Relaxed structures from a DFT study of these cases:
- Co on Al's site in CuAl (C2/m)
- Co on Cu's site in CuAl (C2/m)

They can include metastable forms and reference structures, such as a clean host or a free molecule. Learned potentials proposed many of the starting structures, and made any amorphous part.

A periodic cell (Al120CoCu119), relaxed in r2SCAN:
240
Lattice="-8.0556 -12.1939 -5.623 -8.0556 12.1939 -5.623 15.8991 0 -5.6252" pbc="T T T"
Cu -2.44 0 -15.606
Al -0.178 0 -14.404
Al -2.18 -2.034 -14.066
Al -2.18 2.034 -14.066
Al -4.188 0 -13.852
Al 1.811 -2.022 -13.839
Al 1.811 2.022 -13.839
Cu 5.698 -8.15 -12.59
Cu -0.294 -6.093 -12.602
Cu 5.7 -4.067 -12.599
Cu -0.289 -2.025 -12.616
Cu -6.276 0 -12.601
Cu -1.92 0 -12.559
Cu 5.7 0 -12.598
Cu -0.289 2.025 -12.616
Cu 5.7 4.067 -12.599
Cu -0.294 6.093 -12.602
Cu 5.698 8.15 -12.59
Cu 4.05 -6.099 -12.536
Cu -1.937 -4.064 -12.532
Cu -7.92 -2.034 -12.532
Cu 4.061 -2.035 -12.523
Cu -7.92 2.034 -12.532
Cu 4.061 2.035 -12.523
Cu -1.937 4.064 -12.532
Cu 4.05 6.099 -12.536
Al 6.451 -10.22 -11.287
Al 0.396 -8.126 -11.273
Al 6.386 -6.1 -11.277
Cu -4.132 -4.064 -11.251
Al 0.4 -4.061 -11.28
Al -5.583 -2.033 -11.273
Al 6.393 -2.033 -11.27
Al -11.559 0 -11.268
Cu -4.127 0 -11.258
Al 0.405 0 -11.294
Al -5.583 2.033 -11.273
Al 6.393 2.033 -11.27
Cu -4.132 4.064 -11.251
Al 0.4 4.061 -11.28
Al 6.386 6.1 -11.277
Al 0.396 8.126 -11.273
Al 6.451 10.22 -11.287
Al 3.298 -8.127 -11.226
Al -2.682 -6.096 -11.223
Cu 1.852 -6.095 -11.25
Al 3.305 -4.064 -11.226
Cu -10.113 -2.035 -11.247
Al -2.675 -2.03 -11.23
Cu 1.855 -2.031 -11.248
Al -8.666 0 -11.223
Al 3.307 0 -11.223
Cu -10.113 2.035 -11.247
Al -2.675 2.03 -11.23
Cu 1.855 2.031 -11.248
Al 3.305 4.064 -11.226
Al -2.682 6.096 -11.223
Cu 1.852 6.095 -11.25
Al 3.298 8.127 -11.226
Cu 5.65 -8.151 -9.984
Cu -0.343 -6.092 -9.966
Cu -6.327 -4.068 -9.962
Cu 5.645 -4.066 -9.966
Cu -12.313 -2.037 -9.97
Cu -0.339 -2.029 -9.975
Cu -6.325 0 -9.967
Cu 5.644 0 -9.964
Cu -12.313 2.037 -9.97
Cu -0.339 2.029 -9.975
Cu -6.327 4.068 -9.962
Cu 5.645 4.066 -9.966
Cu -0.343 6.092 -9.966
Cu 5.65 8.151 -9.984
Cu 3.993 -10.157 -9.904
Cu -1.989 -8.126 -9.896
Cu 4.001 -6.1 -9.902
Cu -1.987 -4.063 -9.897
Cu -7.972 -2.034 -9.896
Cu 3.998 -2.034 -9.893
Cu -13.937 0 -9.895
Cu -1.983 0 -9.908
Cu -7.972 2.034 -9.896
Cu 3.998 2.034 -9.893
Cu -1.987 4.063 -9.897
Cu 4.001 6.1 -9.902
Cu -1.989 8.126 -9.896
Cu 3.993 10.157 -9.904
Al 1.91 -10.16 -8.654
Al 7.9 -8.142 -8.658
Al 1.911 -6.095 -8.653
Al -4.077 -4.066 -8.652
Al 7.898 -4.067 -8.652
Al -10.065 -2.034 -8.653
Al -4.074 0 -8.657
Al 7.897 0 -8.65
Al -10.065 2.034 -8.653
Al -4.077 4.066 -8.652
Al 7.898 4.067 -8.652
Al 1.911 6.095 -8.653
Al 7.9 8.142 -8.658
Al 1.91 10.16 -8.654
Al -4.079 -8.129 -8.643
Al -10.064 -6.103 -8.647
Al 1.907 -2.031 -8.647
Al 1.907 2.031 -8.647
Al -10.064 6.103 -8.647
Al -4.079 8.129 -8.643
Al -0.106 -8.126 -8.436
Al -6.096 -6.105 -8.427
Al 5.884 -6.105 -8.444
Al -12.085 -4.06 -8.435
Al -0.106 -4.059 -8.436
Al -6.092 -2.033 -8.437
Al 5.88 -2.033 -8.434
Al -12.08 0 -8.432
Al -0.106 0 -8.436
Al -6.092 2.033 -8.437
Al 5.88 2.033 -8.434
Al -12.085 4.06 -8.435
Al -0.106 4.059 -8.436
Al -6.096 6.105 -8.427
Al 5.884 6.105 -8.444
Al -0.106 8.126 -8.436
Al -2.122 -10.16 -8.217
Al -8.112 -8.142 -8.213
Al 3.867 -8.129 -8.229
Al -2.123 -6.095 -8.218
Al 9.852 -6.103 -8.224
Al -8.11 -4.067 -8.22
Al 3.865 -4.066 -8.219
Al -2.119 -2.031 -8.224
Al 9.853 -2.034 -8.219
Al -8.11 0 -8.221
Al 3.862 0 -8.214
Al -2.119 2.031 -8.224
Al 9.853 2.034 -8.219
Al -8.11 4.067 -8.22
Al 3.865 4.066 -8.219
Al -2.123 6.095 -8.218
Al 9.852 6.103 -8.224
Al -8.112 8.142 -8.213
Al 3.867 8.129 -8.229
Al -2.122 10.16 -8.217
Cu -4.205 -10.157 -6.967
Cu 1.777 -8.126 -6.975
Cu -4.213 -6.1 -6.969
Cu 1.775 -4.063 -6.975
Cu -4.21 -2.034 -6.978
Cu 7.759 -2.034 -6.975
Cu 1.771 0 -6.963
Cu 13.725 0 -6.976
Cu -4.21 2.034 -6.978
Cu 7.759 2.034 -6.975
Cu 1.775 4.063 -6.975
Cu -4.213 6.1 -6.969
Cu 1.777 8.126 -6.975
Cu -4.205 10.157 -6.967
Cu -5.862 -8.151 -6.887
Cu 0.13 -6.092 -6.905
Cu -5.857 -4.066 -6.905
Cu 6.114 -4.068 -6.909
Cu 0.127 -2.029 -6.896
Cu 12.101 -2.037 -6.901
Cu -5.856 0 -6.907
Cu 6.113 0 -6.904
Cu 0.127 2.029 -6.896
Cu 12.101 2.037 -6.901
Cu -5.857 4.066 -6.905
Cu 6.114 4.068 -6.909
Cu 0.13 6.092 -6.905
Cu -5.862 8.151 -6.887
Al -6.664 -10.22 -5.584
Cu -8.056 -8.117 -5.623
Al -3.511 -8.127 -5.645
Al -0.608 -8.126 -5.598
Al -6.599 -6.1 -5.594
Cu -2.064 -6.095 -5.621
Al 2.47 -6.096 -5.648
Cu -8.056 -4.07 -5.623
Al -3.517 -4.064 -5.645
Al -0.613 -4.061 -5.591
Cu 3.919 -4.064 -5.62
Al -6.605 -2.033 -5.601
Cu -2.067 -2.031 -5.623
Al 2.463 -2.03 -5.641
Al 5.371 -2.033 -5.598
Cu 9.9 -2.035 -5.625
Cu -8.056 0 -5.623
Al -3.519 0 -5.649
Al -0.618 0 -5.578
Cu 3.915 0 -5.613
Al 8.454 0 -5.648
Al 11.347 0 -5.603
Al -6.605 2.033 -5.601
Cu -2.067 2.031 -5.623
Al 2.463 2.03 -5.641
Al 5.371 2.033 -5.598
Cu 9.9 2.035 -5.625
Cu -8.056 4.07 -5.623
Al -3.517 4.064 -5.645
Al -0.613 4.061 -5.591
Cu 3.919 4.064 -5.62
Al -6.599 6.1 -5.594
Cu -2.064 6.095 -5.621
Al 2.47 6.096 -5.648
Cu -8.056 8.117 -5.623
Al -3.511 8.127 -5.645
Al -0.608 8.126 -5.598
Al -6.664 10.22 -5.584
Cu -5.91 -8.15 -4.281
Cu -4.262 -6.099 -4.335
Cu 0.082 -6.093 -4.269
Cu -5.912 -4.067 -4.272
Cu 1.725 -4.064 -4.339
Cu -4.273 -2.035 -4.349
Cu 0.077 -2.025 -4.256
Cu 7.708 -2.034 -4.34
Cu -5.912 0 -4.273
Cu 1.708 0 -4.312
Cu 6.064 0 -4.27
Cu -4.273 2.035 -4.349
Cu 0.077 2.025 -4.256
Cu 7.708 2.034 -4.34
Cu -5.912 4.067 -4.272
Cu 1.725 4.064 -4.339
Cu -4.262 6.099 -4.335
Cu 0.082 6.093 -4.269
Cu -5.91 8.15 -4.281
Al -2.023 -2.022 -3.032
Al 3.975 0 -3.02
Al -2.023 2.022 -3.032
Al -4.026 -4.06 -2.811
Al 1.968 -2.034 -2.805
Al -4.031 0 -2.814
Al 7.95 0 -2.813
Al 1.968 2.034 -2.805
Al -4.026 4.06 -2.811
Al -0.034 0 -2.467
Cu 2.228 0 -1.265
Co 0 0 0

A periodic cell (Al120CoCu119), relaxed in r2SCAN:
240
Lattice="-8.0556 -12.1939 -5.623 -8.0556 12.1939 -5.623 15.8991 0 -5.6252" pbc="T T T"
Cu -2.408 0 -15.592
Al -0.159 0 -14.276
Al -2.172 -2.033 -14.057
Al -2.172 2.033 -14.057
Al 1.798 -2.031 -13.845
Al -4.189 0 -13.843
Al 1.798 2.031 -13.845
Cu 5.699 -8.123 -12.594
Cu -0.291 -6.097 -12.596
Cu 5.696 -4.064 -12.597
Cu -0.291 -2.032 -12.598
Cu -6.279 0 -12.602
Cu 5.694 0 -12.602
Cu -0.291 2.032 -12.598
Cu 5.696 4.064 -12.597
Cu -0.291 6.097 -12.596
Cu 5.699 8.123 -12.594
Cu 4.051 -6.096 -12.529
Cu -1.938 -4.064 -12.527
Cu -7.925 -2.031 -12.536
Cu 4.047 -2.033 -12.531
Cu -1.94 0 -12.526
Cu -7.925 2.031 -12.536
Cu 4.047 2.033 -12.531
Cu -1.938 4.064 -12.527
Cu 4.051 6.096 -12.529
Al 6.393 -10.16 -11.276
Al 0.406 -8.129 -11.271
Al 6.4 -6.089 -11.272
Al 0.401 -4.064 -11.27
Cu -10.123 -2.033 -11.252
Al -5.589 -2.031 -11.263
Al 6.382 -2.031 -11.277
Al -11.574 0 -11.275
Al 0.399 0 -11.269
Cu -10.123 2.033 -11.252
Al -5.589 2.031 -11.263
Al 6.382 2.031 -11.277
Al 0.401 4.064 -11.27
Al 6.4 6.089 -11.272
Al 0.406 8.129 -11.271
Al 6.393 10.16 -11.276
Al 3.307 -8.129 -11.214
Al -2.682 -6.097 -11.222
Cu 1.855 -6.095 -11.246
Cu -4.135 -4.064 -11.246
Al 3.308 -4.064 -11.221
Al -2.684 -2.032 -11.219
Cu 1.851 -2.033 -11.247
Al -8.668 0 -11.225
Cu -4.137 0 -11.239
Al 3.304 0 -11.223
Al -2.684 2.032 -11.219
Cu 1.851 2.033 -11.247
Cu -4.135 4.064 -11.246
Al 3.308 4.064 -11.221
Al -2.682 6.097 -11.222
Cu 1.855 6.095 -11.246
Al 3.307 8.129 -11.214
Cu 5.649 -8.127 -9.967
Cu -0.342 -6.097 -9.963
Cu -6.332 -4.062 -9.96
Cu 5.648 -4.067 -9.962
Cu -12.319 -2.031 -9.966
Cu -0.344 -2.032 -9.962
Cu -6.332 0 -9.961
Cu 5.636 0 -9.967
Cu -12.319 2.031 -9.966
Cu -0.344 2.032 -9.962
Cu -6.332 4.062 -9.96
Cu 5.648 4.067 -9.962
Cu -0.342 6.097 -9.963
Cu 5.649 8.127 -9.967
Cu 4.002 -10.16 -9.894
Cu -1.986 -8.132 -9.901
Cu 4.001 -6.096 -9.895
Cu -1.992 -4.064 -9.891
Cu -7.978 -2.033 -9.9
Cu 3.997 -2.034 -9.896
Cu -13.967 0 -9.898
Cu -1.992 0 -9.891
Cu -7.978 2.033 -9.9
Cu 3.997 2.034 -9.896
Cu -1.992 4.064 -9.891
Cu 4.001 6.096 -9.895
Cu -1.986 8.132 -9.901
Cu 4.002 10.16 -9.894
Al 1.912 -10.161 -8.658
Al -4.076 -8.127 -8.653
Al 7.899 -8.13 -8.651
Al -10.068 -2.036 -8.653
Al 7.945 0 -8.73
Al -10.068 2.036 -8.653
Al -4.076 8.127 -8.653
Al 7.899 8.13 -8.651
Al 1.912 10.161 -8.658
Al -10.067 -6.1 -8.648
Al 1.91 -6.097 -8.65
Al -4.085 -4.063 -8.646
Al 7.915 -4.048 -8.645
Al 1.908 -2.032 -8.649
Al -4.081 0 -8.637
Al 1.908 2.032 -8.649
Al 7.915 4.048 -8.645
Al -4.085 4.063 -8.646
Al -10.067 6.1 -8.648
Al 1.91 6.097 -8.65
Al -0.106 -8.128 -8.435
Al -6.096 -6.089 -8.43
Al 5.887 -6.095 -8.437
Al -12.084 -4.064 -8.434
Al -0.107 -4.064 -8.433
Al 11.856 -4.059 -8.42
Al -6.113 -2.029 -8.414
Al 5.898 -2.03 -8.449
Al -12.084 0 -8.438
Al -0.11 0 -8.431
Al 11.826 0 -8.436
Al -6.113 2.029 -8.414
Al 5.898 2.03 -8.449
Al -12.084 4.064 -8.434
Al -0.107 4.064 -8.433
Al 11.856 4.059 -8.42
Al -6.096 6.089 -8.43
Al 5.887 6.095 -8.437
Al -0.106 8.128 -8.435
Al 9.846 -1.93 -8.272
Al 9.846 1.93 -8.272
Al -2.122 -10.163 -8.227
Al -8.113 -8.132 -8.221
Al 3.868 -8.128 -8.218
Al -2.124 -6.096 -8.218
Al 9.853 -6.1 -8.221
Al -8.113 -4.066 -8.214
Al 3.866 -4.062 -8.219
Al -2.126 -2.031 -8.215
Al -8.119 0 -8.228
Al 3.868 0 -8.219
Al -2.126 2.031 -8.215
Al -8.113 4.066 -8.214
Al 3.866 4.062 -8.219
Al -2.124 6.096 -8.218
Al 9.853 6.1 -8.221
Al -8.113 8.132 -8.221
Al 3.868 8.128 -8.218
Al -2.122 10.163 -8.227
Cu -4.211 -10.162 -6.978
Cu 1.776 -8.131 -6.973
Cu -4.215 -6.094 -6.97
Cu 1.775 -4.064 -6.972
Cu -4.215 -2.034 -6.969
Cu 7.767 -2.041 -6.974
Cu 1.777 0 -6.973
Cu 13.739 0 -6.988
Cu -4.215 2.034 -6.969
Cu 7.767 2.041 -6.974
Cu 1.775 4.064 -6.972
Cu -4.215 6.094 -6.97
Cu 1.776 8.131 -6.973
Cu -4.211 10.162 -6.978
Cu -5.86 -8.127 -6.91
Cu 0.128 -6.097 -6.906
Cu 6.117 -4.067 -6.912
Cu -5.863 -4.041 -6.886
Cu 0.127 -2.03 -6.902
Cu 12.116 -2.038 -6.9
Cu -5.87 0 -6.901
Cu 6.144 0 -6.942
Cu 0.127 2.03 -6.902
Cu 12.116 2.038 -6.9
Cu -5.863 4.041 -6.886
Cu 6.117 4.067 -6.912
Cu 0.128 6.097 -6.906
Cu -5.86 8.127 -6.91
Al 8.46 0 -5.669
Al -6.604 -10.161 -5.602
Cu -8.053 -8.126 -5.622
Al -3.519 -8.13 -5.649
Al -0.615 -8.129 -5.601
Al -6.605 -6.093 -5.601
Cu -2.067 -6.093 -5.621
Al 2.469 -6.098 -5.646
Al -3.517 -4.064 -5.643
Al -0.615 -4.063 -5.595
Cu 3.922 -4.065 -5.625
Cu -8.048 -4.04 -5.617
Cu -2.07 -2.021 -5.624
Al 2.474 -2.032 -5.649
Al 5.381 -2.03 -5.616
Cu 9.915 -2.029 -5.645
Cu -8.07 0 -5.647
Al -3.613 0 -5.599
Al -0.632 0 -5.592
Cu 3.929 0 -5.631
Al 11.37 0 -5.596
Cu -2.07 2.021 -5.624
Al 2.474 2.032 -5.649
Al 5.381 2.03 -5.616
Cu 9.915 2.029 -5.645
Cu -8.048 4.04 -5.617
Al -3.517 4.064 -5.643
Al -0.615 4.063 -5.595
Cu 3.922 4.065 -5.625
Al -6.605 6.093 -5.601
Cu -2.067 6.093 -5.621
Al 2.469 6.098 -5.646
Cu -8.053 8.126 -5.622
Al -3.519 8.13 -5.649
Al -0.615 8.129 -5.601
Al -6.604 10.161 -5.602
Al -6.579 -1.977 -5.501
Al -6.579 1.977 -5.501
Cu -5.91 -8.129 -4.274
Cu -4.26 -6.102 -4.336
Cu 0.08 -6.1 -4.272
Cu -5.904 -4.081 -4.273
Cu 1.729 -4.067 -4.338
Cu -4.236 -2.058 -4.327
Cu 0.082 -2.032 -4.275
Cu 7.719 -2.032 -4.344
Co -5.879 0 -4.253
Cu 1.724 0 -4.344
Cu 6.073 0 -4.287
Cu 0.082 2.032 -4.275
Cu 7.719 2.032 -4.344
Cu -4.236 2.058 -4.327
Cu -5.904 4.081 -4.273
Cu 1.729 4.067 -4.338
Cu -4.26 6.102 -4.336
Cu 0.08 6.1 -4.272
Cu -5.91 8.129 -4.274
Al -2.007 -2.035 -3.024
Al 3.98 0 -3.035
Al -2.007 2.035 -3.024
Al 1.963 -2.032 -2.815
Al 7.954 0 -2.822
Al 1.963 2.032 -2.815
Al -0.059 0 -2.598
Cu 2.195 0 -1.287
Cu -0.002 0 -0.003

A periodic cell (Al120CoCu119), relaxed in r2SCAN:
240
Lattice="-8.0556 -12.1939 -5.623 -8.0556 12.1939 -5.623 15.8991 0 -5.6252" pbc="T T T"
Cu -2.402 0.002 -15.585
Al -0.155 0.003 -14.274
Al -2.167 -2.032 -14.07
Al -2.178 2.033 -14.059
Al -4.192 -0.003 -13.857
Al 1.799 -2.032 -13.845
Al 1.8 2.032 -13.844
Cu 5.698 -8.125 -12.598
Cu -0.291 -6.1 -12.599
Cu 5.698 -4.062 -12.598
Cu -0.291 -2.032 -12.599
Cu -6.278 0 -12.597
Cu 5.698 -0.002 -12.598
Cu -0.291 2.036 -12.599
Cu 5.698 4.06 -12.598
Cu -0.294 6.096 -12.597
Cu 5.71 8.102 -12.602
Cu 4.051 -6.096 -12.529
Cu -1.938 -4.064 -12.53
Cu -7.926 -2.032 -12.536
Cu 4.051 -2.032 -12.529
Cu -1.938 0 -12.53
Cu -7.925 2.032 -12.533
Cu 4.051 2.031 -12.529
Cu -1.939 4.062 -12.533
Cu 4.051 6.084 -12.542
Al 6.393 -10.161 -11.273
Al 0.41 -8.138 -11.274
Al 6.392 -6.097 -11.275
Cu -4.133 -4.064 -11.252
Al 0.402 -4.067 -11.27
Al -5.585 -2.032 -11.271
Al 6.394 -2.032 -11.271
Al -11.573 0 -11.271
Cu -4.133 0 -11.252
Al 0.402 0.002 -11.27
Al -5.586 2.031 -11.271
Al 6.392 2.032 -11.275
Al 0.41 4.073 -11.274
Cu 1.864 6.126 -11.256
Al 6.393 6.096 -11.273
Al 0.392 8.131 -11.273
Al 3.344 8.189 -11.301
Al 6.278 10.162 -11.329
Al 3.305 -8.136 -11.221
Al -2.681 -6.096 -11.221
Cu 1.855 -6.101 -11.248
Al 3.304 -4.065 -11.222
Cu 7.844 -4.065 -11.246
Cu -10.12 -2.032 -11.248
Al -2.682 -2.032 -11.228
Cu 1.852 -2.032 -11.247
Al -8.668 0.001 -11.222
Al 3.304 0.001 -11.222
Cu 7.844 0 -11.246
Cu -10.122 2.033 -11.248
Al -2.681 2.032 -11.221
Cu 1.855 2.036 -11.248
Cu -4.133 4.064 -11.249
Al 3.305 4.072 -11.221
Al -2.681 6.097 -11.225
Cu 7.838 8.145 -11.244
Cu 7.838 12.179 -11.244
Cu 5.647 -8.13 -9.966
Cu -0.341 -6.099 -9.966
Cu -6.327 -4.063 -9.961
Cu 5.647 -4.064 -9.964
Cu -12.319 -2.032 -9.966
Cu -0.345 -2.032 -9.963
Cu -6.327 -0.001 -9.961
Cu 5.647 -0.001 -9.964
Cu -12.319 2.032 -9.964
Cu -0.341 2.034 -9.966
Cu -6.327 4.063 -9.961
Cu 5.647 4.065 -9.966
Cu -0.338 6.097 -9.964
Cu 5.654 8.127 -9.962
Cu 4.002 -10.187 -9.916
Cu -1.987 -8.13 -9.898
Cu 4.001 -6.1 -9.898
Cu -1.99 -4.063 -9.893
Cu -7.975 -2.032 -9.898
Cu 3.998 -2.032 -9.897
Cu -13.967 -0.002 -9.897
Cu -1.99 -0.001 -9.893
Cu -7.977 2.033 -9.897
Cu 4.001 2.036 -9.898
Cu -1.987 4.065 -9.898
Cu 4.002 6.122 -9.916
Cu -1.988 8.129 -9.899
Cu 4.008 10.162 -9.92
Al 1.914 -10.162 -8.658
Al -4.076 -8.129 -8.65
Al 7.901 -8.128 -8.652
Al -10.067 -6.096 -8.65
Al 1.91 -6.096 -8.651
Al -10.067 -2.032 -8.652
Al -10.067 2.031 -8.65
Al 1.91 2.031 -8.651
Al -4.076 4.064 -8.65
Al 7.901 4.064 -8.652
Al -10.063 6.105 -8.651
Al 1.914 6.098 -8.658
Al -4.077 8.128 -8.651
Al 7.901 8.126 -8.651
Al -4.077 -4.063 -8.646
Al 7.912 -4.045 -8.646
Al 1.906 -2.032 -8.648
Al -4.077 -0.002 -8.646
Al 7.912 -0.02 -8.646
Al 1.92 10.162 -8.646
Al -0.104 -8.129 -8.437
Al -6.094 -6.097 -8.435
Al 5.887 -6.095 -8.439
Al -12.084 -4.063 -8.435
Al -0.109 -4.065 -8.433
Al 11.852 -4.026 -8.399
Al -6.1 -2.032 -8.426
Al 5.877 -2.032 -8.436
Al -12.084 -0.001 -8.435
Al -0.109 0 -8.433
Al 11.852 -0.038 -8.399
Al -6.094 2.032 -8.435
Al 5.887 2.03 -8.439
Al -12.082 4.06 -8.435
Al -0.104 4.065 -8.437
Al -6.095 6.099 -8.433
Al 5.877 6.097 -8.436
Al -0.104 8.128 -8.437
Al -2.122 -10.16 -8.221
Al -8.113 -8.132 -8.221
Al 3.865 -8.133 -8.225
Al -2.123 -6.097 -8.219
Al 9.852 -6.092 -8.221
Al -8.113 -4.068 -8.22
Al 3.862 -4.067 -8.221
Al -2.123 -2.032 -8.21
Al -8.113 0.003 -8.22
Al 3.862 0.002 -8.221
Al -2.123 2.033 -8.219
Al 9.852 2.027 -8.221
Al -8.113 4.067 -8.221
Al 3.865 4.068 -8.225
Al -2.122 6.096 -8.221
Al 9.855 6.097 -8.221
Al -8.104 8.124 -8.217
Al 3.864 8.132 -8.234
Al -2.124 10.162 -8.221
Al 9.908 -2.032 -8.143
Cu -4.211 -10.16 -6.973
Cu 1.778 -8.131 -6.977
Cu -4.214 -6.094 -6.967
Cu 1.773 -4.064 -6.974
Cu -4.215 -2.032 -6.965
Cu 7.758 -2.032 -6.977
Co 12.096 -2.032 -7.005
Cu 1.773 0 -6.974
Cu 13.765 0.027 -6.979
Cu -4.214 2.029 -6.967
Cu 7.761 2.033 -6.974
Cu 1.778 4.067 -6.977
Cu -4.211 6.095 -6.973
Cu 1.778 8.129 -6.974
Cu -4.214 10.162 -6.973
Cu -5.859 -8.129 -6.907
Cu 0.127 -6.096 -6.906
Cu -5.863 -4.063 -6.909
Cu 6.111 -4.067 -6.912
Cu 0.124 -2.032 -6.896
Cu -5.863 -0.001 -6.909
Cu 6.111 0.002 -6.912
Cu 0.127 2.032 -6.906
Cu 12.107 2.045 -6.919
Cu -5.859 4.065 -6.907
Cu 6.116 4.067 -6.91
Cu 0.131 6.097 -6.91
Cu -5.857 8.131 -6.902
Al 11.399 -0.06 -5.678
Al 8.448 -0.002 -5.65
Al -6.606 -10.166 -5.598
Cu -8.055 -8.133 -5.623
Al -3.521 -8.126 -5.645
Al -0.614 -8.129 -5.601
Al -6.603 -6.099 -5.599
Cu -2.068 -6.096 -5.622
Al 2.47 -6.099 -5.649
Al -3.527 -4.062 -5.632
Al -0.619 -4.063 -5.588
Cu 3.919 -4.065 -5.623
Al -6.596 -2.032 -5.571
Cu -2.071 -2.032 -5.609
Al 2.468 -2.032 -5.649
Al 5.376 -2.032 -5.601
Cu 9.896 -2.032 -5.594
Al -3.527 -0.003 -5.632
Al -0.619 -0.001 -5.588
Cu 3.919 0 -5.623
Al -6.603 2.034 -5.599
Cu -2.068 2.031 -5.622
Al 2.47 2.034 -5.649
Al 5.375 2.033 -5.602
Cu 9.92 2.004 -5.633
Cu -8.055 4.068 -5.623
Al -3.521 4.061 -5.645
Al -0.614 4.065 -5.601
Cu 3.922 4.065 -5.626
Al -6.606 6.101 -5.598
Cu -2.066 6.096 -5.625
Al 2.469 6.098 -5.648
Al -3.517 8.129 -5.648
Al -0.612 8.129 -5.599
Al -6.619 10.162 -5.597
Cu -5.908 -8.128 -4.274
Cu -4.258 -6.089 -4.321
Cu 0.084 -6.101 -4.277
Cu -5.907 -4.073 -4.281
Cu 1.725 -4.063 -4.343
Cu -4.268 -2.032 -4.313
Cu 0.062 -2.032 -4.253
Cu 7.717 -2.032 -4.336
Cu -5.907 0.009 -4.281
Cu 1.725 -0.001 -4.343
Cu 6.068 0.001 -4.276
Cu -4.258 2.024 -4.321
Cu 0.084 2.037 -4.277
Cu 7.718 2.032 -4.341
Cu -5.908 4.064 -4.274
Cu 1.729 4.066 -4.338
Cu -4.263 6.097 -4.341
Cu 0.079 6.096 -4.274
Cu -5.911 8.131 -4.274
Al -2.026 -2.032 -2.992
Al 3.979 0.001 -3.028
Al -2.008 2.024 -3.028
Al 1.96 -2.032 -2.812
Al 7.952 0.001 -2.814
Al 1.96 2.03 -2.81
Al -4.027 4.069 -2.812
Al -0.048 0.005 -2.594
Cu 2.199 -0.001 -1.279
